Relaxed structures from a DFT study of these cases:
- the reaction Sn* + F* + HCOOH(g) → Sn(HCOO)* + HF(g) at a top Sn atom (originally bonded to 5 O and 1 F) on fluorinated rutile SnO2(110), with 9.3 F per nm²
- the reaction Sn(HCOO)* + 3 F* → Sn vacancy + SnF3(HCOO)(g) at a top Sn atom (originally bonded to 5 O and 1 F) on fluorinated rutile SnO2(110), with 9.3 F per nm²
- the reaction Sn* + 4 F* → Sn vacancy + SnF4(g) at a top Sn atom (originally bonded to 5 O and 1 F) on fluorinated rutile SnO2(110), with 9.3 F per nm²
- the reaction Sn* + 4 F* + HCOOH(g) → Sn vacancy + SnF3(HCOO)(g) + HF(g) at a top Sn atom (originally bonded to 5 O and 1 F) on fluorinated rutile SnO2(110), with 9.3 F per nm²
- a top Sn atom (originally bonded to 5 O and 1 F) carrying 1 HCOO (the surface has 1 F fewer) on fluorinated rutile SnO2(110), with 9.3 F per nm²

They can include metastable forms and reference structures, such as a clean host or a free molecule. Learned potentials proposed many of the starting structures, and made any amorphous part.

A slab (CF23HO86Sn48), relaxed in r2SCAN+rVV10 with the first 78 atoms held:
159
Lattice="11.7086 0 0 4.0184 10.9974 0 0 0 35" pbc="T T F"
F 2.622 1.834 6.001
F 5.241 3.667 6.001
F 7.865 5.499 6.001
F 10.487 7.33 6.001
F 13.108 9.16 6
F 4.019 10.996 6
F 7.162 0.92 6.77
F 9.783 2.751 6.77
F 12.404 4.586 6.769
F 3.317 6.419 6.77
F 5.939 8.251 6.77
F 8.559 10.085 6.769
Sn 11.705 0.003 7.896
Sn 2.618 1.837 7.897
Sn 5.239 3.67 7.898
Sn 7.86 5.502 7.898
Sn 10.481 7.336 7.897
Sn 13.102 9.168 7.897
O 9.626 0.187 8.003
O 4.697 1.655 8.011
O 12.247 2.02 8.004
O 7.318 3.487 8.01
O 3.159 3.853 8.006
O 9.939 5.321 8.011
O 5.781 5.686 8.006
O 12.56 7.154 8.012
O 8.402 7.519 8.005
O 3.473 8.987 8.01
O 11.023 9.352 8.005
O 6.094 10.82 8.011
Sn 5.851 0.004 8.1
Sn 8.472 1.837 8.101
Sn 11.093 3.67 8.098
Sn 13.714 5.503 8.1
Sn 4.627 7.336 8.1
Sn 7.248 9.169 8.099
O 7.161 0.921 9.353
O 9.782 2.755 9.352
O 12.402 4.587 9.352
O 3.316 6.42 9.352
O 5.937 8.254 9.352
O 8.558 10.087 9.352
O 11.704 0.006 9.982
O 2.617 1.838 9.983
O 5.239 3.671 9.983
O 7.86 5.503 9.983
O 10.481 7.336 9.983
O 13.102 9.17 9.983
Sn 1.308 0.92 11.277
Sn 3.929 2.753 11.277
Sn 6.55 4.586 11.278
Sn 9.171 6.419 11.278
Sn 11.792 8.252 11.277
Sn 14.413 10.085 11.277
O 9.217 0.772 11.363
Sn 7.162 0.921 11.416
O 5.106 1.071 11.364
O 11.839 2.604 11.364
Sn 9.783 2.753 11.415
O 7.727 2.903 11.363
O 2.751 4.437 11.364
Sn 12.404 4.586 11.414
O 10.348 4.736 11.364
O 5.373 6.27 11.362
Sn 3.317 6.42 11.415
O 12.969 6.569 11.362
O 7.994 8.103 11.363
Sn 5.938 8.252 11.415
O 3.882 8.402 11.363
O 10.614 9.936 11.362
Sn 8.559 10.085 11.415
O 6.503 10.235 11.362
O 11.706 0.004 12.594
O 2.618 1.837 12.595
O 5.239 3.671 12.595
O 7.86 5.504 12.595
O 10.482 7.336 12.595
O 13.102 9.169 12.594
O 7.158 0.926 13.457
O 9.775 2.757 13.453
O 12.403 4.592 13.451
O 3.314 6.423 13.454
O 5.936 8.256 13.453
O 8.558 10.092 13.456
Sn 11.702 0.005 14.636
Sn 2.614 1.839 14.631
Sn 5.237 3.673 14.631
Sn 7.86 5.506 14.631
Sn 10.48 7.34 14.63
Sn 13.101 9.174 14.634
O 9.648 0.157 14.677
O 4.67 1.69 14.693
O 12.268 1.986 14.678
O 7.293 3.523 14.693
O 3.18 3.821 14.679
O 9.916 5.357 14.69
O 5.804 5.655 14.68
O 12.536 7.189 14.695
O 8.425 7.488 14.676
O 3.449 9.021 14.688
O 11.046 9.321 14.68
O 6.069 10.853 14.695
Sn 5.852 0.009 14.778
Sn 8.467 1.837 14.779
Sn 11.092 3.671 14.76
Sn 13.713 5.505 14.772
Sn 4.628 7.339 14.771
Sn 7.25 9.171 14.769
O 7.164 0.911 16.08
O 9.791 2.752 16.058
O 12.405 4.574 16.06
O 3.32 6.418 16.063
O 5.944 8.251 16.065
O 8.569 10.072 16.07
O 11.688 0.011 16.704
O 2.601 1.848 16.694
O 5.227 3.683 16.69
O 7.853 5.526 16.693
O 10.465 7.36 16.695
O 13.092 9.193 16.696
Sn 1.299 0.923 17.947
Sn 3.923 2.757 17.941
Sn 6.543 4.596 17.936
Sn 9.167 6.427 17.949
Sn 11.794 8.249 17.939
O 5.075 1.105 18.007
O 7.704 2.952 17.99
O 2.772 4.407 18.048
O 10.323 4.778 18.031
O 5.391 6.245 18.048
O 12.94 6.589 18.007
O 3.863 8.442 18.029
Sn 14.402 10.09 17.974
O 6.479 10.274 18.044
O 9.231 0.752 18.05
O 11.85 2.574 18.066
Sn 9.777 2.77 18.135
Sn 12.404 4.587 18.145
Sn 3.31 6.429 18.147
O 8.017 8.081 18.066
O 10.651 9.917 18.115
Sn 7.159 0.936 18.185
Sn 5.933 8.259 18.15
Sn 8.556 10.094 18.152
F 11.706 0.007 19.287
F 2.615 1.837 19.275
F 5.232 3.682 19.267
F 7.858 5.503 19.275
F 10.487 7.33 19.276
F 13.163 9.035 19.254
F 9.685 2.789 20.038
F 12.384 4.599 20.044
F 3.3 6.428 20.045
F 5.935 8.267 20.05
O 6.86 1.321 20.14
F 8.577 10.135 20.055
O 8.553 0.004 20.808
C 7.663 0.785 21.037
H 7.418 1.139 22.05

A slab (CF23HO86Sn48), relaxed in r2SCAN+rVV10 with the first 78 atoms held:
159
Lattice="11.7086 0 0 4.0184 10.9974 0 0 0 35" pbc="T T F"
F 2.622 1.834 6.001
F 5.241 3.667 6.001
F 7.865 5.499 6.001
F 10.487 7.33 6.001
F 13.108 9.16 6
F 4.019 10.996 6
F 7.162 0.92 6.77
F 9.783 2.751 6.77
F 12.404 4.586 6.769
F 3.317 6.419 6.77
F 5.939 8.251 6.77
F 8.559 10.085 6.769
Sn 11.705 0.003 7.896
Sn 2.618 1.837 7.897
Sn 5.239 3.67 7.898
Sn 7.86 5.502 7.898
Sn 10.481 7.336 7.897
Sn 13.102 9.168 7.897
O 9.626 0.187 8.003
O 4.697 1.655 8.011
O 12.247 2.02 8.004
O 7.318 3.487 8.01
O 3.159 3.853 8.006
O 9.939 5.321 8.011
O 5.781 5.686 8.006
O 12.56 7.154 8.012
O 8.402 7.519 8.005
O 3.473 8.987 8.01
O 11.023 9.352 8.005
O 6.094 10.82 8.011
Sn 5.851 0.004 8.1
Sn 8.472 1.837 8.101
Sn 11.093 3.67 8.098
Sn 13.714 5.503 8.1
Sn 4.627 7.336 8.1
Sn 7.248 9.169 8.099
O 7.161 0.921 9.353
O 9.782 2.755 9.352
O 12.402 4.587 9.352
O 3.316 6.42 9.352
O 5.937 8.254 9.352
O 8.558 10.087 9.352
O 11.704 0.006 9.982
O 2.617 1.838 9.983
O 5.239 3.671 9.983
O 7.86 5.503 9.983
O 10.481 7.336 9.983
O 13.102 9.17 9.983
Sn 1.308 0.92 11.277
Sn 3.929 2.753 11.277
Sn 6.55 4.586 11.278
Sn 9.171 6.419 11.278
Sn 11.792 8.252 11.277
Sn 14.413 10.085 11.277
O 9.217 0.772 11.363
Sn 7.162 0.921 11.416
O 5.106 1.071 11.364
O 11.839 2.604 11.364
Sn 9.783 2.753 11.415
O 7.727 2.903 11.363
O 2.751 4.437 11.364
Sn 12.404 4.586 11.414
O 10.348 4.736 11.364
O 5.373 6.27 11.362
Sn 3.317 6.42 11.415
O 12.969 6.569 11.362
O 7.994 8.103 11.363
Sn 5.938 8.252 11.415
O 3.882 8.402 11.363
O 10.614 9.936 11.362
Sn 8.559 10.085 11.415
O 6.503 10.235 11.362
O 11.706 0.004 12.594
O 2.618 1.837 12.595
O 5.239 3.671 12.595
O 7.86 5.504 12.595
O 10.482 7.336 12.595
O 13.102 9.169 12.594
O 7.157 0.923 13.444
O 9.783 2.76 13.442
O 12.413 4.595 13.448
O 3.31 6.424 13.455
O 5.937 8.261 13.457
O 8.546 10.084 13.453
Sn 11.701 0.009 14.63
Sn 2.617 1.835 14.615
Sn 10.481 7.337 14.624
Sn 13.099 9.171 14.63
Sn 5.845 0.003 14.747
O 9.646 0.154 14.668
O 4.676 1.697 14.706
O 12.273 1.989 14.658
O 7.301 3.516 14.665
Sn 5.252 3.68 14.665
Sn 11.098 3.676 14.745
O 3.19 3.82 14.719
O 9.905 5.357 14.713
Sn 7.844 5.501 14.671
O 5.797 5.659 14.658
O 12.538 7.19 14.688
O 8.422 7.484 14.709
O 3.446 9.025 14.696
O 11.043 9.32 14.664
O 6.066 10.848 14.688
Sn 8.473 1.84 14.751
Sn 13.719 5.508 14.782
Sn 4.626 7.34 14.767
Sn 7.244 9.167 14.786
O 7.174 0.885 16.031
O 9.825 2.712 16.027
O 12.379 4.604 16.047
O 3.326 6.433 16.069
O 5.932 8.244 16.076
O 8.568 10.097 16.065
O 11.679 0.022 16.698
O 2.579 1.816 16.663
O 5.29 3.709 16.749
O 10.481 7.396 16.683
O 13.08 9.195 16.699
O 7.784 5.495 16.752
Sn 3.875 2.786 17.846
O 7.755 2.93 17.828
O 2.702 4.433 17.948
Sn 9.152 6.452 17.876
Sn 14.409 10.078 17.947
Sn 1.287 0.924 17.954
O 5.074 1.139 18.011
O 11.858 2.585 18.044
O 10.305 4.782 18.005
O 12.933 6.636 18.038
O 8.022 8.131 18.022
Sn 11.782 8.283 17.966
O 6.46 10.278 18.042
O 9.218 0.729 18.092
Sn 7.147 0.971 18.085
Sn 9.8 2.756 18.09
Sn 12.371 4.627 18.133
O 5.405 6.219 18.143
O 3.86 8.43 18.052
O 10.65 9.967 18.144
Sn 8.538 10.13 18.148
Sn 6.566 4.535 18.225
Sn 3.317 6.409 18.155
Sn 5.945 8.239 18.163
F 2.606 1.858 19.236
F 11.684 0.011 19.286
F 4.875 3.742 19.288
F 7.931 5.718 19.309
F 10.461 7.357 19.252
F 13.108 9.177 19.299
F 9.736 2.749 20.004
F 12.365 4.602 20.034
O 7.109 1.381 20.097
F 3.25 6.409 20.054
F 5.952 8.31 20.062
F 8.563 10.199 20.052
O 7.033 3.661 20.269
C 7.179 2.51 20.705
H 7.383 2.41 21.778

A slab (CF23HO86Sn48), relaxed in r2SCAN+rVV10 with the first 78 atoms held:
159
Lattice="11.7086 0 0 4.0184 10.9974 0 0 0 35" pbc="T T F"
F 2.622 1.834 6.001
F 5.241 3.667 6.001
F 7.865 5.499 6.001
F 10.487 7.33 6.001
F 13.108 9.16 6
F 4.019 10.996 6
F 7.162 0.92 6.77
F 9.783 2.751 6.77
F 12.404 4.586 6.769
F 3.317 6.419 6.77
F 5.939 8.251 6.77
F 8.559 10.085 6.769
Sn 11.705 0.003 7.896
Sn 2.618 1.837 7.897
Sn 5.239 3.67 7.898
Sn 7.86 5.502 7.898
Sn 10.481 7.336 7.897
Sn 13.102 9.168 7.897
O 9.626 0.187 8.003
O 4.697 1.655 8.011
O 12.247 2.02 8.004
O 7.318 3.487 8.01
O 3.159 3.853 8.006
O 9.939 5.321 8.011
O 5.781 5.686 8.006
O 12.56 7.154 8.012
O 8.402 7.519 8.005
O 3.473 8.987 8.01
O 11.023 9.352 8.005
O 6.094 10.82 8.011
Sn 5.851 0.004 8.1
Sn 8.472 1.837 8.101
Sn 11.093 3.67 8.098
Sn 13.714 5.503 8.1
Sn 4.627 7.336 8.1
Sn 7.248 9.169 8.099
O 7.161 0.921 9.353
O 9.782 2.755 9.352
O 12.402 4.587 9.352
O 3.316 6.42 9.352
O 5.937 8.254 9.352
O 8.558 10.087 9.352
O 11.704 0.006 9.982
O 2.617 1.838 9.983
O 5.239 3.671 9.983
O 7.86 5.503 9.983
O 10.481 7.336 9.983
O 13.102 9.17 9.983
Sn 1.308 0.92 11.277
Sn 3.929 2.753 11.277
Sn 6.55 4.586 11.278
Sn 9.171 6.419 11.278
Sn 11.792 8.252 11.277
Sn 14.413 10.085 11.277
O 9.217 0.772 11.363
Sn 7.162 0.921 11.416
O 5.106 1.071 11.364
O 11.839 2.604 11.364
Sn 9.783 2.753 11.415
O 7.727 2.903 11.363
O 2.751 4.437 11.364
Sn 12.404 4.586 11.414
O 10.348 4.736 11.364
O 5.373 6.27 11.362
Sn 3.317 6.42 11.415
O 12.969 6.569 11.362
O 7.994 8.103 11.363
Sn 5.938 8.252 11.415
O 3.882 8.402 11.363
O 10.614 9.936 11.362
Sn 8.559 10.085 11.415
O 6.503 10.235 11.362
O 11.706 0.004 12.594
O 2.618 1.837 12.595
O 5.239 3.671 12.595
O 7.86 5.504 12.595
O 10.482 7.336 12.595
O 13.102 9.169 12.594
O 12.405 4.588 13.45
O 5.936 8.252 13.45
O 7.161 0.921 13.463
O 9.771 2.746 13.457
O 3.316 6.42 13.454
O 8.57 10.094 13.456
Sn 11.705 0.006 14.63
Sn 2.618 1.836 14.63
Sn 5.24 3.669 14.63
Sn 7.861 5.503 14.631
Sn 10.481 7.337 14.63
Sn 13.102 9.17 14.629
O 9.652 0.153 14.69
O 4.671 1.689 14.691
O 12.271 1.986 14.681
O 7.295 3.524 14.691
O 3.181 3.819 14.685
O 9.916 5.355 14.682
O 5.805 5.654 14.685
O 12.537 7.185 14.686
O 8.426 7.485 14.682
O 3.451 9.02 14.685
O 11.047 9.316 14.69
O 6.07 10.853 14.682
Sn 5.864 0.013 14.803
Sn 8.459 1.829 14.803
Sn 11.09 3.668 14.753
Sn 13.713 5.502 14.771
Sn 4.629 7.337 14.771
Sn 7.252 9.172 14.753
O 7.162 0.92 16.114
O 9.793 2.761 16.06
O 12.395 4.58 16.059
O 3.317 6.419 16.062
O 5.947 8.258 16.06
O 8.549 10.078 16.06
O 0.003 0.007 16.696
O 2.61 1.836 16.696
O 5.236 3.675 16.688
O 7.864 5.51 16.696
O 10.477 7.331 16.696
O 13.105 9.166 16.687
Sn 3.929 2.754 17.936
Sn 6.549 4.586 17.936
Sn 11.793 8.253 17.936
Sn 14.412 10.085 17.936
O 9.242 0.746 18.019
Sn 1.307 0.921 17.951
O 5.08 1.096 18.016
O 7.711 2.936 18.015
O 2.766 4.404 18.029
O 5.399 6.245 18.03
Sn 9.171 6.42 17.952
O 12.942 6.595 18.027
O 3.867 8.436 18.027
O 10.63 9.904 18.018
O 11.857 2.57 18.066
Sn 9.784 2.756 18.129
Sn 12.405 4.588 18.143
O 10.322 4.766 18.065
Sn 3.316 6.42 18.142
O 8.019 8.074 18.067
Sn 5.936 8.252 18.143
Sn 8.556 10.085 18.129
O 6.483 10.27 18.065
Sn 7.162 0.921 18.308
F 13.167 9.077 19.25
F 11.702 0.001 19.279
F 2.621 1.84 19.278
F 5.176 3.76 19.25
F 7.857 5.501 19.279
F 10.486 7.337 19.279
F 9.674 2.682 20.037
F 12.395 4.582 20.045
F 3.316 6.421 20.041
F 5.945 8.261 20.046
F 8.664 10.162 20.037
O 6.546 1.806 20.25
O 7.785 0.026 20.259
C 7.165 0.917 20.89
H 7.162 0.923 21.983

A slab (CF23HO86Sn48), relaxed in r2SCAN+rVV10 with the first 78 atoms held:
159
Lattice="11.7086 0 0 4.0184 10.9974 0 0 0 35" pbc="T T F"
F 2.622 1.834 6.001
F 5.241 3.667 6.001
F 7.865 5.499 6.001
F 10.487 7.33 6.001
F 13.108 9.16 6
F 4.019 10.996 6
F 7.162 0.92 6.77
F 9.783 2.751 6.77
F 12.404 4.586 6.769
F 3.317 6.419 6.77
F 5.939 8.251 6.77
F 8.559 10.085 6.769
Sn 11.705 0.003 7.896
Sn 2.618 1.837 7.897
Sn 5.239 3.67 7.898
Sn 7.86 5.502 7.898
Sn 10.481 7.336 7.897
Sn 13.102 9.168 7.897
O 9.626 0.187 8.003
O 4.697 1.655 8.011
O 12.247 2.02 8.004
O 7.318 3.487 8.01
O 3.159 3.853 8.006
O 9.939 5.321 8.011
O 5.781 5.686 8.006
O 12.56 7.154 8.012
O 8.402 7.519 8.005
O 3.473 8.987 8.01
O 11.023 9.352 8.005
O 6.094 10.82 8.011
Sn 5.851 0.004 8.1
Sn 8.472 1.837 8.101
Sn 11.093 3.67 8.098
Sn 13.714 5.503 8.1
Sn 4.627 7.336 8.1
Sn 7.248 9.169 8.099
O 7.161 0.921 9.353
O 9.782 2.755 9.352
O 12.402 4.587 9.352
O 3.316 6.42 9.352
O 5.937 8.254 9.352
O 8.558 10.087 9.352
O 11.704 0.006 9.982
O 2.617 1.838 9.983
O 5.239 3.671 9.983
O 7.86 5.503 9.983
O 10.481 7.336 9.983
O 13.102 9.17 9.983
Sn 1.308 0.92 11.277
Sn 3.929 2.753 11.277
Sn 6.55 4.586 11.278
Sn 9.171 6.419 11.278
Sn 11.792 8.252 11.277
Sn 14.413 10.085 11.277
O 9.217 0.772 11.363
Sn 7.162 0.921 11.416
O 5.106 1.071 11.364
O 11.839 2.604 11.364
Sn 9.783 2.753 11.415
O 7.727 2.903 11.363
O 2.751 4.437 11.364
Sn 12.404 4.586 11.414
O 10.348 4.736 11.364
O 5.373 6.27 11.362
Sn 3.317 6.42 11.415
O 12.969 6.569 11.362
O 7.994 8.103 11.363
Sn 5.938 8.252 11.415
O 3.882 8.402 11.363
O 10.614 9.936 11.362
Sn 8.559 10.085 11.415
O 6.503 10.235 11.362
O 11.706 0.004 12.594
O 2.618 1.837 12.595
O 5.239 3.671 12.595
O 7.86 5.504 12.595
O 10.482 7.336 12.595
O 13.102 9.169 12.594
O 7.162 0.922 13.455
O 9.782 2.753 13.455
O 12.404 4.586 13.454
O 3.317 6.419 13.455
O 5.937 8.252 13.454
O 8.56 10.087 13.454
Sn 11.705 0.005 14.632
Sn 2.617 1.837 14.631
Sn 5.239 3.671 14.631
Sn 7.861 5.504 14.632
Sn 10.481 7.336 14.632
Sn 13.103 9.169 14.632
O 9.649 0.154 14.69
O 4.674 1.689 14.691
O 12.27 1.987 14.69
O 7.295 3.522 14.689
O 3.183 3.819 14.691
O 9.916 5.354 14.685
O 5.805 5.653 14.689
O 12.537 7.187 14.688
O 8.425 7.487 14.688
O 3.45 9.02 14.687
O 11.047 9.319 14.688
O 6.07 10.852 14.686
Sn 5.852 0.005 14.77
Sn 8.472 1.838 14.774
Sn 11.093 3.671 14.771
Sn 13.714 5.503 14.772
Sn 4.627 7.336 14.773
Sn 7.247 9.169 14.768
O 7.158 0.926 16.072
O 9.781 2.757 16.069
O 12.406 4.582 16.068
O 3.318 6.417 16.069
O 5.939 8.253 16.069
O 8.552 10.093 16.063
O 0 0.003 16.698
O 2.618 1.832 16.696
O 5.241 3.67 16.696
O 7.863 5.504 16.698
O 10.48 7.333 16.695
O 13.105 9.169 16.695
Sn 3.924 2.758 17.938
Sn 6.551 4.59 17.946
Sn 11.794 8.249 17.944
Sn 14.414 10.085 17.95
O 9.243 0.74 18.034
Sn 1.307 0.92 17.953
O 2.774 4.405 18.044
O 10.325 4.768 18.044
O 5.396 6.237 18.048
Sn 9.173 6.42 17.952
O 12.947 6.6 18.041
O 3.86 8.434 18.045
O 10.633 9.896 18.02
O 5.085 1.109 18.077
O 11.861 2.57 18.05
O 7.696 2.933 18.066
O 8.018 8.071 18.056
Sn 8.558 10.08 18.141
O 6.485 10.269 18.054
Sn 7.166 0.913 18.159
Sn 9.783 2.755 18.154
Sn 12.403 4.588 18.154
Sn 3.315 6.421 18.154
Sn 5.935 8.253 18.154
F 11.707 0.002 19.281
F 2.625 1.836 19.28
F 5.243 3.662 19.283
F 7.859 5.506 19.281
F 10.482 7.341 19.28
F 13.103 9.163 19.274
F 8.615 10.132 20.045
O 7.349 0.745 20.131
F 9.754 2.765 20.052
F 12.399 4.59 20.051
F 3.319 6.418 20.051
F 5.947 8.264 20.052
H 5.546 1.521 20.79
C 6.486 1.035 21.103
O 6.729 0.791 22.249
